Relaxed structures: In0.25Ga0.75As/In0.3125Al0.5Ga0.1875As on InP(001)

Each layer is strained to the substrate's lattice, and an alloy is one quasirandom cell.

Bulk In0.3125Al0.5Ga0.1875As, strained in its (001) plane (8 Al, 16 As, 3 Ga and 5 In atoms), relaxed in r2SCAN+rVV10:
32
Lattice="8.3226 0 0 0 8.3226 0 0 0 11.3851" pbc="T T T"
Ga 8.321 4.159 0.649
In 4.161 0.001 0.663
In 8.322 0 0.665
Al 4.161 4.159 0.659
As 6.231 4.072 2.028
As 2.092 4.255 2.026
As 6.241 0.101 2.226
As 2.081 8.219 2.227
In 2.1 2.13 3.581
Ga 6.227 2.138 3.584
Al 2.098 6.186 3.584
In 6.223 6.193 3.587
As 8.229 2.188 5.008
As 0.098 6.13 5.006
As 4.257 2.092 5.093
As 4.064 6.232 5.095
Al 4.161 4.161 6.447
Al 8.321 4.16 6.447
Al 4.163 0.002 6.462
In -0.001 8.322 6.454
As 2.08 4.145 7.802
As 6.24 4.183 7.8
As 2.176 0.006 7.937
As 6.149 8.315 7.935
Al 2.095 2.124 9.22
Ga 6.227 2.135 9.223
Al 2.097 6.191 9.224
Al 6.227 6.201 9.23
As 0.012 2.17 10.563
As 4.148 2.187 10.588
As 4.172 6.133 10.587
As 8.313 6.15 10.56

A superlattice of the two layers (10 Al, 48 As, 22 Ga and 16 In atoms), relaxed in r2SCAN:
96
Lattice="8.3226 0 0 0 8.3226 0 0 0 34.002" pbc="T T T"
Ga 4.212 0.002 0.695
In 8.281 -0.001 0.679
Ga 4.201 4.157 0.736
Ga 8.278 4.157 0.731
As 2.179 0.024 2.041
As 2.077 4.132 1.997
As 6.239 4.169 2.171
As 6.156 8.315 2.217
In 2.096 6.228 3.541
In 2.095 2.091 3.595
Ga 6.224 2.09 3.575
Ga 6.224 6.233 3.558
As 8.223 2.076 5.03
As 4.264 6.232 5.011
As 8.219 6.244 4.985
As 4.259 2.087 5.056
Ga 4.212 4.18 6.367
Ga 8.267 4.18 6.362
Ga 4.215 8.301 6.37
Ga 8.269 8.301 6.365
As 2.091 4.249 7.638
As 2.08 8.231 7.651
As 6.227 4.163 7.774
As 6.243 8.32 7.788
In 2.103 2.086 9.116
Ga 6.228 2.089 9.128
Ga 2.101 6.232 9.095
Ga 6.232 6.234 9.12
As 8.317 6.166 10.428
As 8.222 2.157 10.52
As 4.181 6.255 10.509
As 4.271 2.064 10.599
Ga 4.211 4.181 11.882
Ga 8.269 4.185 11.874
Ga 4.223 8.3 11.952
In 8.275 8.297 11.95
As 2.077 4.175 13.12
As 6.24 4.182 13.324
As 2.184 8.308 13.298
As 6.156 8.31 13.496
In 2.094 2.143 14.733
Ga 6.223 2.141 14.775
In 2.098 6.177 14.785
Ga 6.224 6.187 14.784
As 4.237 2.195 16.221
As 8.242 2.179 16.194
As 4.272 6.128 16.248
As 8.213 6.146 16.217
In 4.196 0.007 17.666
In 8.283 0.007 17.668
Al 4.191 4.154 17.673
Ga 8.274 4.156 17.662
As 2.085 4.257 18.984
As 6.222 4.067 19.07
As 2.079 8.223 19.181
As 6.239 0.108 19.261
In 2.098 2.133 20.543
Al 2.096 6.189 20.542
Ga 6.223 2.139 20.607
In 6.22 6.196 20.597
As 8.241 2.19 21.99
As 0.11 6.13 21.978
As 4.238 2.093 22.076
As 4.047 6.233 22.068
Al 4.154 0.001 23.427
Al 0.004 4.164 23.415
Al 4.153 4.165 23.414
In 0.006 8.32 23.416
As 6.239 4.185 24.75
As 2.08 4.149 24.763
As 2.176 0.006 24.894
As 6.148 8.313 24.879
Al 2.095 2.123 26.16
Ga 6.225 2.132 26.162
Al 2.097 6.195 26.167
Al 6.226 6.204 26.171
As 0.014 2.166 27.491
As 4.143 2.183 27.518
As 4.169 6.138 27.517
As 8.315 6.155 27.488
Ga 0.004 4.16 28.943
In 0.008 0 28.977
In 4.152 0 28.977
Al 4.156 4.16 28.955
As 6.232 4.073 30.29
As 2.093 4.254 30.323
As 6.242 0.104 30.514
As 2.08 8.218 30.552
Ga 6.228 2.155 31.843
In 6.226 6.183 31.842
In 2.101 2.141 31.887
Al 2.099 6.171 31.89
As 8.206 2.201 33.273
As 0.076 6.116 33.278
As 4.283 2.107 33.352
As 4.095 6.215 33.36
